Relaxed crystal structures

Ag2GaBTe4 (I-4), relaxed in HSE06:
{"group": "I-4", "cell": {"a": 6.246, "c": 11.27}, "sites": [["Ag", "2a", 0, 0, 0], ["Ag", "2c", 0, 0.5, 0.25], ["Ga", "2b", 0, 0, 0.5], ["B", "2d", 0, 0.5, 0.75], ["Te", "8g", 0.2052, 0.2779, 0.6362]]}
